Relaxed structures from a DFT study of an adlayer of NH2 on Al/Rh-terminated RhAl(110)

They can include metastable forms and reference structures, such as a clean host or a free molecule. Learned potentials proposed many of the starting structures, and made any amorphous part.

A slab (Al32H2NRh32), relaxed in rev-vdW-DF2 with the first 32 atoms held:
67
Lattice="10.3569 0 0 -3.4523 9.7646 0 0 0 22.5" pbc="T T F"
Rh 0.863 1.221 6
Al 3.452 1.221 6
Rh 6.042 1.221 6
Al 8.631 1.221 6
Al 0 3.662 6
Rh 2.589 3.662 6
Al 5.178 3.662 6
Rh 7.768 3.662 6
Rh -0.863 6.103 6
Al 1.726 6.103 6
Rh 4.315 6.103 6
Al 6.905 6.103 6
Al -1.726 8.544 6
Rh 0.863 8.544 6
Al 3.452 8.544 6
Rh 6.042 8.544 6
Al 0 0 8.114
Rh 2.589 0 8.114
Al 5.178 0 8.114
Rh 7.768 0 8.114
Rh -0.863 2.441 8.114
Al 1.726 2.441 8.114
Rh 4.315 2.441 8.114
Al 6.905 2.441 8.114
Al -1.726 4.882 8.114
Rh 0.863 4.882 8.114
Al 3.452 4.882 8.114
Rh 6.042 4.882 8.114
Rh -2.589 7.324 8.114
Al 0 7.324 8.114
Rh 2.589 7.324 8.114
Al 5.179 7.324 8.114
Rh 0.872 1.22 10.18
Al 3.451 1.224 10.246
Rh 6.033 1.222 10.177
Al 8.632 1.224 10.23
Al 0.001 3.661 10.247
Rh 2.592 3.662 10.189
Rh 7.763 3.68 10.215
Rh -0.876 6.092 10.211
Al 1.721 6.105 10.24
Rh 4.325 6.087 10.196
Rh 0.858 8.545 10.184
Al 3.445 8.541 10.242
Al -1.721 8.557 10.234
Rh 6.029 8.553 10.176
Al 5.181 3.673 10.267
Al 6.904 6.103 10.256
Rh 7.758 0.007 12.245
Rh 9.488 2.425 12.229
Rh 2.573 7.328 12.245
Rh -2.603 7.394 12.208
Rh 2.593 0.013 12.258
Rh 4.315 2.435 12.257
Al 6.896 2.419 12.336
Rh 0.87 4.89 12.252
Rh 6.002 4.993 12.319
Al -0.001 0.021 12.444
Al 1.715 2.443 12.43
Al 3.453 4.893 12.439
Al -0.013 7.332 12.43
Al 5.14 7.371 12.409
Al 1.718 9.753 12.438
Al -1.663 4.845 12.597
N 7.417 4.901 14.026
H 7.292 4.083 14.629
H 7.325 5.734 14.613

A slab (Al32H2NRh32), relaxed in rev-vdW-DF2 with the first 32 atoms held:
67
Lattice="10.3569 0 0 -3.4523 9.7646 0 0 0 22.5" pbc="T T F"
Rh 0.863 1.221 6
Al 3.452 1.221 6
Rh 6.042 1.221 6
Al 8.631 1.221 6
Al 0 3.662 6
Rh 2.589 3.662 6
Al 5.178 3.662 6
Rh 7.768 3.662 6
Rh -0.863 6.103 6
Al 1.726 6.103 6
Rh 4.315 6.103 6
Al 6.905 6.103 6
Al -1.726 8.544 6
Rh 0.863 8.544 6
Al 3.452 8.544 6
Rh 6.042 8.544 6
Al 0 0 8.114
Rh 2.589 0 8.114
Al 5.178 0 8.114
Rh 7.768 0 8.114
Rh -0.863 2.441 8.114
Al 1.726 2.441 8.114
Rh 4.315 2.441 8.114
Al 6.905 2.441 8.114
Al -1.726 4.882 8.114
Rh 0.863 4.882 8.114
Al 3.452 4.882 8.114
Rh 6.042 4.882 8.114
Rh -2.589 7.324 8.114
Al 0 7.324 8.114
Rh 2.589 7.324 8.114
Al 5.179 7.324 8.114
Rh 0.885 1.205 10.164
Al 3.46 1.216 10.247
Rh 6.045 1.226 10.195
Al 8.627 1.219 10.226
Al 0.001 3.667 10.226
Rh 2.589 3.662 10.184
Al 5.178 3.657 10.226
Rh -0.867 6.097 10.195
Al 1.718 6.108 10.247
Rh 4.294 6.118 10.164
Al 6.909 6.105 10.226
Al -1.719 8.538 10.247
Rh 0.863 8.544 10.191
Al 3.445 8.55 10.247
Rh 6.042 8.544 10.184
Rh 7.768 3.662 10.277
Rh 7.767 0.028 12.243
Rh -0.736 2.351 12.19
Rh 4.342 2.45 12.243
Rh 0.836 4.874 12.243
Rh 5.915 4.972 12.191
Rh 7.769 7.295 12.243
Rh 2.577 7.332 12.257
Rh -0.851 9.756 12.257
Al 1.782 2.43 12.434
Al 3.396 4.893 12.434
Al 5.15 7.372 12.434
Al -3.424 9.715 12.434
Al 5.186 0.01 12.457
Al -0.007 7.313 12.457
Al 6.938 2.488 12.562
Al 8.597 4.835 12.562
N 7.771 3.659 13.999
H 8.448 3.181 14.613
H 7.102 4.133 14.624

A slab (Al32H8N4Rh32), relaxed in rev-vdW-DF2 with the first 32 atoms held:
76
Lattice="10.3569 0 0 -3.4523 9.7646 0 0 0 22.5" pbc="T T F"
Rh 0.863 1.221 6
Al 3.452 1.221 6
Rh 6.042 1.221 6
Al 8.631 1.221 6
Al 0 3.662 6
Rh 2.589 3.662 6
Al 5.178 3.662 6
Rh 7.768 3.662 6
Rh -0.863 6.103 6
Al 1.726 6.103 6
Rh 4.315 6.103 6
Al 6.905 6.103 6
Al -1.726 8.544 6
Rh 0.863 8.544 6
Al 3.452 8.544 6
Rh 6.042 8.544 6
Al 0 0 8.114
Rh 2.589 0 8.114
Al 5.178 0 8.114
Rh 7.768 0 8.114
Rh -0.863 2.441 8.114
Al 1.726 2.441 8.114
Rh 4.315 2.441 8.114
Al 6.905 2.441 8.114
Al -1.726 4.882 8.114
Rh 0.863 4.882 8.114
Al 3.452 4.882 8.114
Rh 6.042 4.882 8.114
Rh -2.589 7.324 8.114
Al 0 7.324 8.114
Rh 2.589 7.324 8.114
Al 5.179 7.324 8.114
Rh 0.869 1.219 10.168
Rh 6.006 1.232 10.233
Al 8.616 1.223 10.212
Al -0.015 3.664 10.212
Rh 2.595 3.66 10.168
Rh 7.732 3.673 10.234
Rh -0.899 6.114 10.234
Al 1.711 6.105 10.212
Rh 4.321 6.102 10.168
Al 3.437 8.546 10.212
Rh 6.047 8.543 10.168
Rh 0.827 8.555 10.234
Al 3.453 1.25 10.266
Al 5.179 3.691 10.266
Al 6.905 6.132 10.265
Al -1.725 8.573 10.266
Rh 9.468 2.434 12.204
Rh 0.838 4.876 12.204
Rh 2.563 7.317 12.204
Rh 4.29 9.758 12.204
Rh 2.511 0.182 12.281
Rh 4.238 2.623 12.281
Rh 5.964 5.065 12.281
Rh 7.69 7.505 12.281
Al 10.306 0.073 12.394
Al 1.675 2.515 12.395
Al 3.401 4.956 12.395
Al 5.128 7.397 12.395
Al 6.918 2.374 12.469
Al 8.645 4.816 12.469
Al 0.013 7.257 12.47
Al 1.739 9.698 12.468
N 3.974 0.02 13.951
N 5.701 2.462 13.951
N 7.426 4.903 13.951
N -1.206 7.344 13.951
H 3.835 0.855 14.523
H 5.561 3.295 14.524
H 7.286 5.736 14.524
H -1.347 8.178 14.524
H 5.651 1.633 14.553
H 7.374 4.075 14.553
H -1.257 6.516 14.552
H 0.473 8.958 14.555

A slab (Al32H8N4Rh32), relaxed in rev-vdW-DF2 with the first 32 atoms held:
76
Lattice="10.3569 0 0 -3.4523 9.7646 0 0 0 22.5" pbc="T T F"
Rh 0.863 1.221 6
Al 3.452 1.221 6
Rh 6.042 1.221 6
Al 8.631 1.221 6
Al 0 3.662 6
Rh 2.589 3.662 6
Al 5.178 3.662 6
Rh 7.768 3.662 6
Rh -0.863 6.103 6
Al 1.726 6.103 6
Rh 4.315 6.103 6
Al 6.905 6.103 6
Al -1.726 8.544 6
Rh 0.863 8.544 6
Al 3.452 8.544 6
Rh 6.042 8.544 6
Al 0 0 8.114
Rh 2.589 0 8.114
Al 5.178 0 8.114
Rh 7.768 0 8.114
Rh -0.863 2.441 8.114
Al 1.726 2.441 8.114
Rh 4.315 2.441 8.114
Al 6.905 2.441 8.114
Al -1.726 4.882 8.114
Rh 0.863 4.882 8.114
Al 3.452 4.882 8.114
Rh 6.042 4.882 8.114
Rh -2.589 7.324 8.114
Al 0 7.324 8.114
Rh 2.589 7.324 8.114
Al 5.179 7.324 8.114
Rh 0.874 1.231 10.187
Al 3.452 1.232 10.235
Rh 6.021 1.202 10.185
Al 8.617 1.215 10.199
Al -0.005 3.664 10.232
Rh 2.571 3.665 10.19
Al 5.183 3.684 10.223
Rh 7.741 3.693 10.192
Rh -0.868 6.111 10.242
Al 1.709 6.101 10.242
Rh 4.331 6.095 10.174
Al 3.44 8.538 10.23
Rh 6.042 8.546 10.182
Rh 0.84 8.551 10.25
Al 6.91 6.129 10.275
Al -1.723 8.572 10.27
Rh 7.749 0.007 12.235
Rh 9.409 2.421 12.169
Rh 4.315 2.53 12.182
Rh 2.584 7.319 12.225
Rh 2.531 0.187 12.276
Al 6.864 2.402 12.311
Rh 0.751 4.872 12.273
Al 3.448 4.921 12.317
Rh 5.98 4.991 12.306
Rh 7.689 7.482 12.284
Al 10.323 0.081 12.406
Al 5.146 7.384 12.404
Al 8.587 4.835 12.478
Al 0.013 7.269 12.495
Al 1.769 9.737 12.545
Al 1.715 2.49 12.568
N 3.982 0.102 13.993
N 7.4 4.799 14.004
N -1.212 7.346 13.978
N 1.303 3.624 14.056
H -1.376 8.184 14.54
H 3.944 0.949 14.565
H 0.483 3.444 14.639
H 7.297 3.95 14.566
H 2.027 4.052 14.638
H 7.219 5.609 14.602
H -1.263 6.523 14.586
H 0.451 9.058 14.619

A slab (Al32H8N4Rh32), relaxed in rev-vdW-DF2 with the first 32 atoms held:
76
Lattice="10.3569 0 0 -3.4523 9.7646 0 0 0 22.5" pbc="T T F"
Rh 0.863 1.221 6
Al 3.452 1.221 6
Rh 6.042 1.221 6
Al 8.631 1.221 6
Al 0 3.662 6
Rh 2.589 3.662 6
Al 5.178 3.662 6
Rh 7.768 3.662 6
Rh -0.863 6.103 6
Al 1.726 6.103 6
Rh 4.315 6.103 6
Al 6.905 6.103 6
Al -1.726 8.544 6
Rh 0.863 8.544 6
Al 3.452 8.544 6
Rh 6.042 8.544 6
Al 0 0 8.114
Rh 2.589 0 8.114
Al 5.178 0 8.114
Rh 7.768 0 8.114
Rh -0.863 2.441 8.114
Al 1.726 2.441 8.114
Rh 4.315 2.441 8.114
Al 6.905 2.441 8.114
Al -1.726 4.882 8.114
Rh 0.863 4.882 8.114
Al 3.452 4.882 8.114
Rh 6.042 4.882 8.114
Rh -2.589 7.324 8.114
Al 0 7.324 8.114
Rh 2.589 7.324 8.114
Al 5.179 7.324 8.114
Rh 0.872 1.221 10.172
Al 3.448 1.233 10.229
Rh 6.014 1.208 10.192
Al 8.619 1.22 10.208
Al -0.017 3.656 10.21
Rh 2.59 3.683 10.186
Al 5.186 3.688 10.236
Rh 7.76 3.674 10.193
Rh -0.904 6.127 10.226
Al 1.72 6.109 10.229
Rh 4.316 6.084 10.206
Rh 0.856 8.548 10.248
Rh 6.039 8.55 10.175
Al 6.904 6.12 10.263
Al 3.43 8.533 10.251
Al -1.72 8.576 10.273
Rh 7.756 0.017 12.233
Rh 9.451 2.416 12.212
Rh 4.301 2.524 12.197
Rh 0.783 4.873 12.174
Rh 2.526 0.204 12.281
Al 6.873 2.417 12.31
Rh 6.002 4.988 12.282
Rh 2.475 7.308 12.278
Al 5.139 7.377 12.316
Rh 7.681 7.487 12.284
Al 10.329 0.076 12.417
Al 1.661 2.525 12.381
Al 8.624 4.79 12.51
Al -0.04 7.299 12.459
Al 1.761 9.723 12.546
Al 3.482 4.883 12.595
N 3.97 0.121 13.992
N 7.399 4.817 14.003
N 2.972 6.023 14.049
N -1.217 7.329 13.979
H 3.928 0.973 14.556
H 7.302 3.976 14.577
H 7.201 5.633 14.586
H 2.134 5.84 14.606
H -1.285 6.497 14.573
H -1.369 8.161 14.553
H 0.43 9.083 14.622
H 3.678 6.438 14.661

A slab (Al32H8N4Rh32), relaxed in rev-vdW-DF2 with the first 32 atoms held:
76
Lattice="10.3569 0 0 -3.4523 9.7646 0 0 0 22.5" pbc="T T F"
Rh 0.863 1.221 6
Al 3.452 1.221 6
Rh 6.042 1.221 6
Al 8.631 1.221 6
Al 0 3.662 6
Rh 2.589 3.662 6
Al 5.178 3.662 6
Rh 7.768 3.662 6
Rh -0.863 6.103 6
Al 1.726 6.103 6
Rh 4.315 6.103 6
Al 6.905 6.103 6
Al -1.726 8.544 6
Rh 0.863 8.544 6
Al 3.452 8.544 6
Rh 6.042 8.544 6
Al 0 0 8.114
Rh 2.589 0 8.114
Al 5.178 0 8.114
Rh 7.768 0 8.114
Rh -0.863 2.441 8.114
Al 1.726 2.441 8.114
Rh 4.315 2.441 8.114
Al 6.905 2.441 8.114
Al -1.726 4.882 8.114
Rh 0.863 4.882 8.114
Al 3.452 4.882 8.114
Rh 6.042 4.882 8.114
Rh -2.589 7.324 8.114
Al 0 7.324 8.114
Rh 2.589 7.324 8.114
Al 5.179 7.324 8.114
Rh 0.881 1.219 10.202
Rh 6.023 1.222 10.231
Al 8.616 1.216 10.212
Al -0.009 3.658 10.239
Rh 2.573 3.658 10.21
Rh 7.728 3.68 10.237
Rh -0.869 6.088 10.194
Al 1.709 6.098 10.228
Rh 4.324 6.106 10.164
Al 6.905 6.116 10.231
Al 3.443 8.544 10.219
Al -1.721 8.575 10.225
Rh 0.85 8.563 10.204
Rh 6.038 8.553 10.164
Al 3.455 1.242 10.282
Al 5.182 3.682 10.261
Rh 9.424 2.427 12.181
Rh 2.566 7.312 12.21
Rh -2.597 7.414 12.186
Rh 4.291 9.747 12.224
Rh 2.53 0.095 12.303
Rh 4.26 2.598 12.267
Rh 0.738 4.895 12.295
Al 3.428 4.952 12.315
Rh 5.971 5.085 12.285
Al -0.032 7.295 12.313
Al 10.331 0.042 12.407
Al 5.138 7.404 12.391
Al 6.91 2.367 12.491
Al 8.602 4.875 12.508
Al 1.731 9.695 12.509
Al 1.722 2.464 12.577
N 5.699 2.454 13.98
N 1.272 3.617 14.046
N 7.416 4.959 14.003
N 0.499 9.691 13.999
H 5.526 3.292 14.538
H 3.771 0.739 14.594
H 5.644 1.631 14.589
H 0.445 3.442 14.622
H 1.994 4.032 14.64
H 7.317 4.14 14.609
H 7.384 5.799 14.585
H 0.417 8.848 14.574

A slab (Al32H12N6Rh32), relaxed in rev-vdW-DF2 with the first 32 atoms held:
82
Lattice="10.3569 0 0 -3.4523 9.7646 0 0 0 22.5" pbc="T T F"
Rh 0.863 1.221 6
Al 3.452 1.221 6
Rh 6.042 1.221 6
Al 8.631 1.221 6
Al 0 3.662 6
Rh 2.589 3.662 6
Al 5.178 3.662 6
Rh 7.768 3.662 6
Rh -0.863 6.103 6
Al 1.726 6.103 6
Rh 4.315 6.103 6
Al 6.905 6.103 6
Al -1.726 8.544 6
Rh 0.863 8.544 6
Al 3.452 8.544 6
Rh 6.042 8.544 6
Al 0 0 8.114
Rh 2.589 0 8.114
Al 5.178 0 8.114
Rh 7.768 0 8.114
Rh -0.863 2.441 8.114
Al 1.726 2.441 8.114
Rh 4.315 2.441 8.114
Al 6.905 2.441 8.114
Al -1.726 4.882 8.114
Rh 0.863 4.882 8.114
Al 3.452 4.882 8.114
Rh 6.042 4.882 8.114
Rh -2.589 7.324 8.114
Al 0 7.324 8.114
Rh 2.589 7.324 8.114
Al 5.179 7.324 8.114
Rh 0.872 1.233 10.184
Rh 6.019 1.22 10.225
Al 8.608 1.212 10.196
Al -0.011 3.66 10.209
Rh 2.588 3.669 10.216
Al 5.183 3.689 10.25
Rh 7.733 3.671 10.209
Rh -0.887 6.114 10.222
Rh 4.307 6.098 10.187
Al 6.91 6.13 10.239
Rh 0.851 8.549 10.234
Al 3.427 8.536 10.223
Al -1.72 8.576 10.25
Rh 6.05 8.55 10.158
Al 3.455 1.253 10.255
Al 1.705 6.093 10.253
Rh 9.401 2.419 12.16
Rh 4.26 2.614 12.244
Rh 0.689 4.868 12.234
Rh 5.988 5.065 12.245
Rh 4.285 9.749 12.208
Rh 2.513 0.171 12.262
Rh 2.48 7.332 12.264
Al 5.149 7.4 12.289
Rh 7.685 7.509 12.269
Al 10.311 0.087 12.369
Al 8.574 4.843 12.441
Al 6.889 2.377 12.465
Al 1.718 2.497 12.53
Al 3.453 4.954 12.499
Al -0.047 7.283 12.459
Al 1.714 9.713 12.476
N 3.955 0.032 13.967
N 5.694 2.462 13.964
N 1.211 3.581 14.021
N 7.415 4.89 13.969
N 3.059 6.074 14.026
N -1.234 7.348 13.971
H 3.792 0.866 14.532
H 5.529 3.296 14.53
H 7.329 4.05 14.549
H 7.255 5.718 14.544
H -1.393 8.181 14.54
H 5.62 1.632 14.559
H 0.386 3.362 14.583
H 1.938 3.962 14.634
H 2.211 6.006 14.592
H -1.311 6.514 14.56
H 3.81 6.468 14.599
H 0.437 8.967 14.565

A slab (Al32H12N6Rh32), relaxed in rev-vdW-DF2 with the first 32 atoms held:
82
Lattice="10.3569 0 0 -3.4523 9.7646 0 0 0 22.5" pbc="T T F"
Rh 0.863 1.221 6
Al 3.452 1.221 6
Rh 6.042 1.221 6
Al 8.631 1.221 6
Al 0 3.662 6
Rh 2.589 3.662 6
Al 5.178 3.662 6
Rh 7.768 3.662 6
Rh -0.863 6.103 6
Al 1.726 6.103 6
Rh 4.315 6.103 6
Al 6.905 6.103 6
Al -1.726 8.544 6
Rh 0.863 8.544 6
Al 3.452 8.544 6
Rh 6.042 8.544 6
Al 0 0 8.114
Rh 2.589 0 8.114
Al 5.178 0 8.114
Rh 7.768 0 8.114
Rh -0.863 2.441 8.114
Al 1.726 2.441 8.114
Rh 4.315 2.441 8.114
Al 6.905 2.441 8.114
Al -1.726 4.882 8.114
Rh 0.863 4.882 8.114
Al 3.452 4.882 8.114
Rh 6.042 4.882 8.114
Rh -2.589 7.324 8.114
Al 0 7.324 8.114
Rh 2.589 7.324 8.114
Al 5.179 7.324 8.114
Rh 6.046 1.227 10.191
Rh 0.835 1.253 10.224
Al 3.457 1.25 10.219
Rh 7.757 3.646 10.174
Al -0.023 3.652 10.241
Rh 2.593 3.667 10.223
Al 5.177 3.672 10.218
Rh -0.858 6.11 10.191
Rh 4.287 6.136 10.224
Al 6.91 6.133 10.219
Rh 0.852 8.528 10.174
Al 3.429 8.534 10.241
Rh 6.045 8.549 10.223
Al -1.728 8.554 10.218
Al 8.602 1.201 10.259
Al 1.697 6.083 10.258
Rh 2.582 0.069 12.17
Rh 0.677 4.874 12.25
Rh 6.034 4.951 12.17
Rh 4.129 9.756 12.25
Al 5.091 0.007 12.297
Rh 9.302 2.457 12.263
Rh 4.295 2.567 12.263
Al 8.543 4.89 12.297
Rh 2.397 7.34 12.263
Rh -2.61 7.449 12.263
Al 0.011 0.056 12.438
Al 3.464 4.938 12.438
Al 1.796 2.474 12.469
Al 5.248 7.357 12.469
Al 6.85 2.422 12.577
Al -0.055 7.305 12.577
N 9.949 1.142 13.964
N 1.3 3.575 13.964
N 3.045 6.025 13.964
N 4.752 8.457 13.964
N 5.64 2.486 14.064
N -1.265 7.369 14.064
H 9.121 1.002 14.545
H 0.357 1.498 14.545
H 0.453 3.461 14.523
H 2.217 5.885 14.545
H 3.809 6.381 14.545
H 3.905 8.343 14.523
H 5.523 3.327 14.634
H 2.059 3.914 14.562
H -1.382 8.209 14.634
H 5.511 8.797 14.562
H 5.469 1.667 14.651
H -1.436 6.549 14.651

A slab (Al32H12N6Rh32), relaxed in rev-vdW-DF2 with the first 32 atoms held:
82
Lattice="10.3569 0 0 -3.4523 9.7646 0 0 0 22.5" pbc="T T F"
Rh 0.863 1.221 6
Al 3.452 1.221 6
Rh 6.042 1.221 6
Al 8.631 1.221 6
Al 0 3.662 6
Rh 2.589 3.662 6
Al 5.178 3.662 6
Rh 7.768 3.662 6
Rh -0.863 6.103 6
Al 1.726 6.103 6
Rh 4.315 6.103 6
Al 6.905 6.103 6
Al -1.726 8.544 6
Rh 0.863 8.544 6
Al 3.452 8.544 6
Rh 6.042 8.544 6
Al 0 0 8.114
Rh 2.589 0 8.114
Al 5.178 0 8.114
Rh 7.768 0 8.114
Rh -0.863 2.441 8.114
Al 1.726 2.441 8.114
Rh 4.315 2.441 8.114
Al 6.905 2.441 8.114
Al -1.726 4.882 8.114
Rh 0.863 4.882 8.114
Al 3.452 4.882 8.114
Rh 6.042 4.882 8.114
Rh -2.589 7.324 8.114
Al 0 7.324 8.114
Rh 2.589 7.324 8.114
Al 5.179 7.324 8.114
Rh 0.84 1.229 10.179
Rh 6.035 1.238 10.201
Al 3.457 1.251 10.204
Al -0.03 3.651 10.215
Rh 2.607 3.672 10.185
Rh 7.766 3.66 10.224
Rh -0.889 6.111 10.221
Al 1.711 6.096 10.222
Rh 4.301 6.117 10.232
Rh 0.85 8.526 10.172
Al 3.433 8.531 10.241
Al -1.727 8.557 10.212
Rh 6.036 8.556 10.213
Al 8.61 1.21 10.255
Al 5.184 3.691 10.263
Al 6.907 6.13 10.253
Rh 2.586 0.1 12.158
Rh 0.779 4.859 12.171
Rh 5.984 5.031 12.247
Rh -2.632 7.518 12.239
Rh 4.145 9.763 12.247
Rh 9.377 2.448 12.263
Al 1.727 2.498 12.294
Rh 4.247 2.549 12.288
Rh 2.393 7.325 12.259
Al 1.64 9.748 12.291
Al 0.017 0.085 12.48
Al 6.848 2.41 12.492
Al 8.608 4.837 12.488
Al 3.447 4.92 12.523
Al -0.055 7.317 12.51
Al 5.197 7.387 12.475
N -0.341 1.205 14.015
N 5.647 2.389 14.013
N 7.409 4.916 13.99
N 2.942 6.012 14.009
N -1.222 7.424 14.014
N 4.749 8.483 13.993
H 7.216 5.756 14.539
H 3.9 8.379 14.549
H 9.186 1.125 14.608
H 5.533 1.544 14.577
H 0.421 1.601 14.571
H 5.449 3.204 14.598
H 7.34 4.093 14.597
H 2.121 5.785 14.575
H 3.676 6.373 14.625
H -1.34 6.612 14.625
H -1.26 8.274 14.581
H 5.504 8.841 14.585

A slab (Al32H12N6Rh32), relaxed in rev-vdW-DF2 with the first 32 atoms held:
82
Lattice="10.3569 0 0 -3.4523 9.7646 0 0 0 22.5" pbc="T T F"
Rh 0.863 1.221 6
Al 3.452 1.221 6
Rh 6.042 1.221 6
Al 8.631 1.221 6
Al 0 3.662 6
Rh 2.589 3.662 6
Al 5.178 3.662 6
Rh 7.768 3.662 6
Rh -0.863 6.103 6
Al 1.726 6.103 6
Rh 4.315 6.103 6
Al 6.905 6.103 6
Al -1.726 8.544 6
Rh 0.863 8.544 6
Al 3.452 8.544 6
Rh 6.042 8.544 6
Al 0 0 8.114
Rh 2.589 0 8.114
Al 5.178 0 8.114
Rh 7.768 0 8.114
Rh -0.863 2.441 8.114
Al 1.726 2.441 8.114
Rh 4.315 2.441 8.114
Al 6.905 2.441 8.114
Al -1.726 4.882 8.114
Rh 0.863 4.882 8.114
Al 3.452 4.882 8.114
Rh 6.042 4.882 8.114
Rh -2.589 7.324 8.114
Al 0 7.324 8.114
Rh 2.589 7.324 8.114
Al 5.179 7.324 8.114
Rh 0.859 1.21 10.188
Rh 6.021 1.215 10.237
Al 8.615 1.211 10.217
Al 3.451 1.252 10.25
Al -0.012 3.663 10.192
Rh 2.598 3.671 10.185
Rh 7.732 3.669 10.213
Rh -0.893 6.116 10.21
Al 1.719 6.106 10.217
Rh 4.305 6.096 10.182
Al 6.91 6.129 10.234
Rh 0.851 8.55 10.233
Rh 6.049 8.56 10.172
Al 5.177 3.69 10.26
Al -1.721 8.576 10.257
Al 3.43 8.551 10.255
Rh 9.452 2.474 12.164
Rh 0.792 4.878 12.171
Rh 5.983 5.065 12.246
Al 5.136 7.399 12.239
Rh 7.696 7.484 12.241
Rh 7.731 0.076 12.265
Rh 2.518 0.18 12.268
Rh 4.233 2.611 12.268
Rh 2.466 7.303 12.259
Al 6.86 2.434 12.435
Al 1.664 2.521 12.371
Al -0.048 7.298 12.439
Al 8.626 4.838 12.464
Al 1.741 9.702 12.482
Al -0.002 0.06 12.593
Al 3.445 4.93 12.567
N 3.967 0.029 13.962
N 5.702 2.478 13.971
N 7.416 4.911 13.955
N -1.209 7.329 13.966
N 9.121 0.069 14.067
N 2.994 6.046 14.058
H 3.813 0.868 14.525
H 5.514 3.304 14.54
H 7.257 5.748 14.517
H -1.367 8.159 14.54
H 8.957 0.897 14.643
H 5.652 1.641 14.56
H 7.329 4.082 14.55
H 2.171 5.871 14.638
H -1.275 6.493 14.554
H 3.72 6.471 14.638
H 0.442 8.967 14.562
H 5.577 9.004 14.658

A slab (Al32H16N8Rh32), relaxed in rev-vdW-DF2 with the first 32 atoms held:
88
Lattice="10.3569 0 0 -3.4523 9.7646 0 0 0 22.5" pbc="T T F"
Rh 0.863 1.221 6
Al 3.452 1.221 6
Rh 6.042 1.221 6
Al 8.631 1.221 6
Al 0 3.662 6
Rh 2.589 3.662 6
Al 5.178 3.662 6
Rh 7.768 3.662 6
Rh -0.863 6.103 6
Al 1.726 6.103 6
Rh 4.315 6.103 6
Al 6.905 6.103 6
Al -1.726 8.544 6
Rh 0.863 8.544 6
Al 3.452 8.544 6
Rh 6.042 8.544 6
Al 0 0 8.114
Rh 2.589 0 8.114
Al 5.178 0 8.114
Rh 7.768 0 8.114
Rh -0.863 2.441 8.114
Al 1.726 2.441 8.114
Rh 4.315 2.441 8.114
Al 6.905 2.441 8.114
Al -1.726 4.882 8.114
Rh 0.863 4.882 8.114
Al 3.452 4.882 8.114
Rh 6.042 4.882 8.114
Rh -2.589 7.324 8.114
Al 0 7.324 8.114
Rh 2.589 7.324 8.114
Al 5.179 7.324 8.114
Rh 0.862 1.233 10.206
Rh 6.029 1.218 10.205
Al 8.604 1.202 10.232
Al 3.461 1.252 10.232
Al -0.027 3.643 10.232
Rh 2.588 3.674 10.205
Al 5.187 3.693 10.232
Rh 7.755 3.659 10.205
Rh -0.875 6.1 10.205
Al 1.699 6.084 10.232
Rh 4.314 6.115 10.205
Al 6.913 6.134 10.232
Rh 0.851 8.541 10.205
Al 3.426 8.525 10.232
Al -1.718 8.575 10.232
Rh 6.04 8.556 10.205
Rh 2.538 0.175 12.225
Rh 9.311 2.431 12.225
Rh 4.263 2.617 12.225
Rh 0.68 4.873 12.225
Rh 5.989 5.058 12.225
Rh 2.407 7.314 12.225
Rh -2.641 7.498 12.225
Rh 4.133 9.755 12.225
Al 0.007 0.078 12.453
Al 6.833 2.407 12.453
Al 1.734 2.52 12.453
Al 8.559 4.849 12.452
Al 3.458 4.961 12.453
Al -0.072 7.293 12.452
Al 5.184 7.401 12.453
Al 1.655 9.732 12.453
N 3.939 0.031 13.98
N 9.915 1.158 13.979
N 5.665 2.473 13.979
N 1.283 3.6 13.979
N 7.39 4.913 13.979
N 3.009 6.041 13.98
N -1.239 7.354 13.98
N 4.736 8.482 13.98
H 3.754 0.863 14.541
H 9.069 1.053 14.541
H 5.482 3.306 14.54
H 0.437 3.495 14.54
H 7.209 5.747 14.54
H 2.163 5.939 14.541
H -1.424 8.186 14.542
H 3.89 8.378 14.542
H 0.314 1.53 14.561
H 5.565 1.637 14.562
H 2.038 3.973 14.561
H 7.292 4.077 14.561
H 3.766 6.412 14.561
H -1.336 6.517 14.561
H 5.492 8.853 14.561
H 0.387 8.958 14.561
